Relaxed point defects in MgZnTe2 (I-42d)

Each is one defect in a periodic cell, named by the atoms that it adds and removes. Nearby atoms may have rearranged, and its site needn't be the most stable one. Unless it was free, the lattice is the bulk crystal's, which may come from another functional.

One interstitial H atom (HMg8Te16Zn8, net moment 1 μB), relaxed in r2SCAN+rVV10 with the lattice free:
33
Lattice="6.2904 6.2971 0.0245 6.2903 -6.2972 0.0246 18.8221 -0.0002 -12.3512" pbc="T T T"
Mg 25.135 0.035 -12.31
Zn 28.228 3.142 -12.311
Te 23.441 -1.592 -10.814
Te 20.517 1.592 -10.816
Te 23.403 4.76 -10.814
Te 26.748 1.646 -10.714
Zn 21.914 -0.061 -9.318
Zn 15.654 0.031 -9.284
Mg 18.707 -3.077 -9.151
Mg 18.815 3.142 -9.241
Te 17.274 -5.031 -7.703
H 17.274 -2.609 -7.703
Te 14.119 -1.467 -7.734
Te 20.429 -1.467 -7.673
Te 17.274 1.426 -7.703
Mg 15.841 -3.077 -6.256
Mg 15.733 3.142 -6.166
Zn 12.634 -0.061 -6.089
Zn 18.894 0.031 -6.123
Te 14.09 -4.651 -4.668
Te 11.107 -1.591 -4.592
Te 17.435 -1.538 -4.568
Te 14.031 1.592 -4.591
Zn 12.61 -3.155 -3.071
Mg 9.413 0.035 -3.097
Mg 15.727 0.018 -3.036
Zn 12.564 3.171 -3.037
Te 7.863 -1.669 -1.528
Te 4.738 1.697 -1.542
Te 10.988 1.697 -1.513
Te 7.863 4.615 -1.528
Zn 9.452 -3.126 0.006
Mg 12.58 0.018 0.029
